Relaxed structures: P63/mmc TiSe(10-10) on P4/mmm TiAl(101)

6 cells of TiSe(10-10) on 10 of TiAl(101), with [2-42-3] along [13-1]; the film is strained by +2.1% and −1.9% in the plane and −0.1% along its normal. The learned potential PET-MAD placed the film on the substrate, for up to three pairs of terminations. DFT then relaxed up to 6 Å on each side of the interface, with the rest of the substrate held and the rest of the film rigid, and the same atoms of each slab alone.

The interface (50 Al, 48 Se and 98 Ti atoms), relaxed in r2SCAN+rVV10:
196
Lattice="-8.4186 4.9365 0 -11.2248 -9.873 0 0 0 35.84" pbc="T T F"
Al -12.63 -8.821 6.947
Al -18.242 -3.885 6.947
Al -15.436 -3.885 6.947
Al -12.63 -3.885 6.947
Al -9.823 -3.885 6.947
Al -7.017 -3.885 6.947
Al -12.63 1.052 6.947
Al -9.824 1.052 6.947
Al -7.017 1.052 6.947
Al -4.211 1.052 6.947
Ti -16.839 -6.367 7.069
Ti -14.032 -6.367 7.069
Ti -11.226 -6.367 7.069
Ti -8.42 -6.367 7.069
Ti -14.032 -1.431 7.069
Ti -11.226 -1.43 7.069
Ti -8.42 -1.43 7.069
Ti -5.614 -1.43 7.069
Ti -2.808 -1.431 7.069
Ti -8.42 3.506 7.069
Ti -11.226 -9.717 9.349
Al -15.433 -7.248 9.325
Al -12.627 -7.248 9.325
Al -9.821 -7.248 9.325
Ti -16.838 -4.78 9.349
Ti -14.032 -4.78 9.349
Ti -11.226 -4.78 9.349
Ti -8.42 -4.78 9.349
Ti -5.614 -4.78 9.349
Al -15.433 -2.311 9.325
Al -12.627 -2.311 9.325
Al -9.821 -2.311 9.325
Al -7.015 -2.311 9.325
Al -4.208 -2.311 9.325
Ti -11.226 0.156 9.349
Ti -8.42 0.156 9.349
Ti -5.614 0.156 9.349
Ti -2.807 0.156 9.349
Al -9.821 2.625 9.325
Al -7.015 2.625 9.325
Ti -14.031 -8.127 11.638
Ti -11.225 -8.127 11.638
Al -18.24 -5.659 11.638
Al -15.434 -5.659 11.638
Al -12.628 -5.659 11.638
Al -9.822 -5.659 11.638
Al -7.016 -5.659 11.638
Ti -16.837 -3.19 11.638
Ti -14.031 -3.19 11.638
Ti -11.225 -3.19 11.638
Ti -8.419 -3.19 11.638
Ti -5.612 -3.19 11.638
Al -12.628 -0.722 11.638
Al -9.822 -0.722 11.638
Al -7.016 -0.722 11.638
Al -4.209 -0.722 11.638
Al -1.403 -0.722 11.638
Ti -11.225 1.746 11.638
Ti -8.419 1.746 11.638
Ti -5.612 1.746 11.638
Ti -11.227 -1.613 13.849
Al -12.662 -9.022 13.921
Al -18.203 -4.075 13.926
Al -12.614 -4.101 13.94
Al -9.817 -4.12 13.938
Al -6.991 -4.113 13.936
Ti -8.394 -1.656 13.932
Ti -2.774 -1.62 13.924
Al -12.627 0.84 13.929
Al -9.805 0.826 13.889
Al -6.99 0.83 13.948
Ti -8.372 3.313 13.905
Ti -14.044 -6.596 14.041
Ti -11.236 -6.627 14.007
Ti -8.409 -6.564 13.984
Ti -16.818 -6.547 13.97
Al -15.413 -4.083 14.003
Ti -14.035 -1.619 13.978
Ti -5.579 -1.623 13.971
Al -4.236 0.839 13.995
Al -9.755 2.369 16.038
Ti -11.229 -9.78 16.084
Al -7.012 -2.533 16.112
Al -4.136 -2.548 16.131
Al -9.833 -2.422 16.053
Ti -11.211 -5.03 16.194
Al -12.593 -2.392 16.17
Ti -11.183 -0.056 16.214
Ti -8.444 0.01 16.207
Al -6.996 2.376 16.207
Ti -16.874 -4.952 16.256
Ti -13.932 -4.901 16.251
Ti -8.398 -4.925 16.255
Ti -2.782 -0.052 16.264
Al -9.796 -7.368 16.394
Al -15.45 -2.439 16.389
Ti -13.947 -0.052 16.365
Ti -5.679 -0.09 16.41
Al -4.247 2.336 16.366
Al -12.645 -7.446 16.498
Se -12.229 -3.894 18.181
Se -8.933 -3.388 18.215
Se -2.244 -1.708 18.205
Se -7.506 4.143 18.19
Se -15.351 -5.188 18.268
Se -5.706 -2.05 18.253
Ti -8.494 1.603 18.502
Ti -10.947 -1.611 18.566
Ti -17.282 -3.604 18.842
Ti -6.624 -4.363 18.899
Ti -12.207 1.254 18.915
Ti -13.035 -6.098 19.039
Ti -4.146 -0.221 18.964
Ti -1.329 0.471 19.049
Ti -14.48 -2.892 19.074
Ti -10.26 -5.332 19.154
Ti -7.929 -1.206 19.156
Ti -5.55 2.867 19.216
Se -11.126 -7.517 19.975
Se -7.992 -6.404 19.968
Se -13.138 -0.849 19.97
Se -9.93 0.167 20.035
Se -6.538 0.767 20.016
Se -3.268 1.842 20.035
Se -17.13 -5.19 21.029
Se -13.803 -4.573 21.035
Se -10.623 -3.506 21.008
Se -7.265 -2.94 21.041
Se -4.045 -1.912 21.013
Se -9.132 3.667 21.006
Ti -11.554 -5.712 21.86
Ti -5.028 -4.049 21.928
Ti -15.775 -3.163 21.89
Ti -2.676 0.101 21.895
Ti -6.864 2.53 21.933
Ti -10.968 -9.052 22.041
Ti -15.197 -6.551 22.037
Ti -8.681 -4.918 21.999
Ti -12.875 -2.445 22.038
Ti -9.22 -1.537 21.95
Ti -6.319 -0.816 22.056
Ti -10.52 1.69 22.073
Se -12.917 -7.676 22.998
Se -9.604 -7.032 23.002
Se -14.814 -1.081 23.002
Se -11.487 -0.441 23.005
Se -8.263 0.57 23.008
Se -4.925 1.191 23.005
Se -15.472 -4.875 24.021
Se -12.198 -4.052 24.021
Se -8.925 -3.229 24.021
Se -5.651 -2.407 24.021
Se -2.377 -1.584 24.021
Se -7.521 4.175 24.021
Ti -13.383 -6.07 25.037
Ti -10.109 -5.247 25.037
Ti -6.835 -4.425 25.037
Ti -17.562 -3.683 25.036
Ti -14.289 -2.86 25.036
Ti -11.015 -2.037 25.036
Ti -7.741 -1.215 25.036
Ti -4.467 -0.392 25.036
Ti -1.193 0.431 25.036
Ti -11.98 1.335 25.037
Ti -8.706 2.157 25.037
Ti -5.432 2.98 25.037
Se -11.266 -7.343 25.832
Se -7.992 -6.52 25.832
Se -13.136 -0.761 25.832
Se -9.863 0.062 25.832
Se -6.589 0.885 25.832
Se -3.315 1.707 25.832
Se -17.107 -5.286 27.15
Se -13.833 -4.463 27.15
Se -10.559 -3.64 27.15
Se -7.285 -2.818 27.15
Se -4.011 -1.995 27.15
Se -9.156 3.764 27.15
Ti -10.844 -8.8 27.722
Ti -14.948 -6.713 27.724
Ti -11.675 -5.89 27.724
Ti -8.401 -5.068 27.724
Ti -5.127 -4.245 27.724
Ti -15.989 -3.04 27.722
Ti -12.715 -2.217 27.722
Ti -9.441 -1.395 27.722
Ti -6.167 -0.572 27.722
Ti -2.893 0.251 27.722
Ti -10.271 1.514 27.724
Ti -6.998 2.337 27.724
Se -12.896 -7.756 29.014
Se -9.622 -6.933 29.014
Se -14.767 -1.174 29.014
Se -11.493 -0.351 29.014
Se -8.219 0.472 29.014
Se -4.945 1.294 29.014

The strained slab of P63/mmc TiSe(10-10) alone (48 Se and 48 Ti atoms), relaxed in r2SCAN+rVV10:
96
Lattice="-8.4186 4.9365 0 -11.2248 -9.873 0 0 0 24" pbc="T T F"
Se -15.431 -4.949 6.492
Se -12.157 -4.126 6.492
Se -8.883 -3.303 6.492
Se -5.609 -2.48 6.492
Se -2.335 -1.657 6.492
Se -7.48 4.102 6.492
Ti -13.376 -6.013 7.758
Ti -10.102 -5.191 7.758
Ti -6.828 -4.368 7.758
Ti -17.485 -3.884 7.758
Ti -14.211 -3.061 7.758
Ti -10.937 -2.238 7.758
Ti -7.663 -1.416 7.758
Ti -4.389 -0.593 7.758
Ti -1.115 0.23 7.758
Ti -11.973 1.391 7.758
Ti -8.699 2.214 7.758
Ti -5.425 3.037 7.758
Se -11.221 -7.417 8.298
Se -7.947 -6.594 8.298
Se -13.092 -0.835 8.298
Se -9.818 -0.012 8.298
Se -6.544 0.811 8.298
Se -3.27 1.634 8.298
Se -17.069 -5.361 9.646
Se -13.795 -4.538 9.646
Se -10.521 -3.715 9.646
Se -7.247 -2.892 9.646
Se -3.973 -2.07 9.646
Se -9.118 3.69 9.646
Ti -10.763 -9.013 10.364
Ti -14.956 -6.644 10.365
Ti -11.682 -5.822 10.365
Ti -8.408 -4.999 10.365
Ti -5.134 -4.176 10.365
Ti -15.908 -3.254 10.364
Ti -12.634 -2.431 10.364
Ti -9.36 -1.608 10.364
Ti -6.086 -0.785 10.364
Ti -2.813 0.037 10.364
Ti -10.279 1.583 10.365
Ti -7.005 2.406 10.365
Se -12.86 -7.829 11.445
Se -9.586 -7.006 11.445
Se -14.731 -1.247 11.445
Se -11.457 -0.424 11.445
Se -8.183 0.399 11.445
Se -4.909 1.222 11.445
Se -15.428 -4.947 12.496
Se -12.154 -4.124 12.496
Se -8.88 -3.302 12.496
Se -5.607 -2.479 12.496
Se -2.333 -1.656 12.496
Se -7.477 4.103 12.496
Ti -13.339 -6.142 13.512
Ti -10.065 -5.32 13.512
Ti -6.791 -4.497 13.512
Ti -17.518 -3.755 13.512
Ti -14.245 -2.932 13.512
Ti -10.971 -2.11 13.512
Ti -7.697 -1.287 13.512
Ti -4.423 -0.464 13.512
Ti -1.149 0.359 13.512
Ti -11.936 1.262 13.512
Ti -8.662 2.085 13.512
Ti -5.388 2.908 13.512
Se -11.222 -7.415 14.307
Se -7.948 -6.593 14.307
Se -13.092 -0.833 14.307
Se -9.819 -0.01 14.307
Se -6.545 0.812 14.307
Se -3.271 1.635 14.307
Se -17.063 -5.358 15.626
Se -13.789 -4.535 15.626
Se -10.515 -3.713 15.626
Se -7.241 -2.89 15.626
Se -3.967 -2.067 15.626
Se -9.112 3.692 15.626
Ti -10.8 -8.872 16.197
Ti -14.904 -6.785 16.2
Ti -11.63 -5.963 16.2
Ti -8.357 -5.14 16.2
Ti -5.083 -4.317 16.2
Ti -15.945 -3.112 16.197
Ti -12.671 -2.29 16.197
Ti -9.397 -1.467 16.197
Ti -6.123 -0.644 16.197
Ti -2.849 0.178 16.197
Ti -10.227 1.442 16.2
Ti -6.953 2.265 16.2
Se -12.852 -7.828 17.489
Se -9.578 -7.005 17.489
Se -14.722 -1.246 17.489
Se -11.449 -0.423 17.489
Se -8.175 0.399 17.489
Se -4.901 1.222 17.489
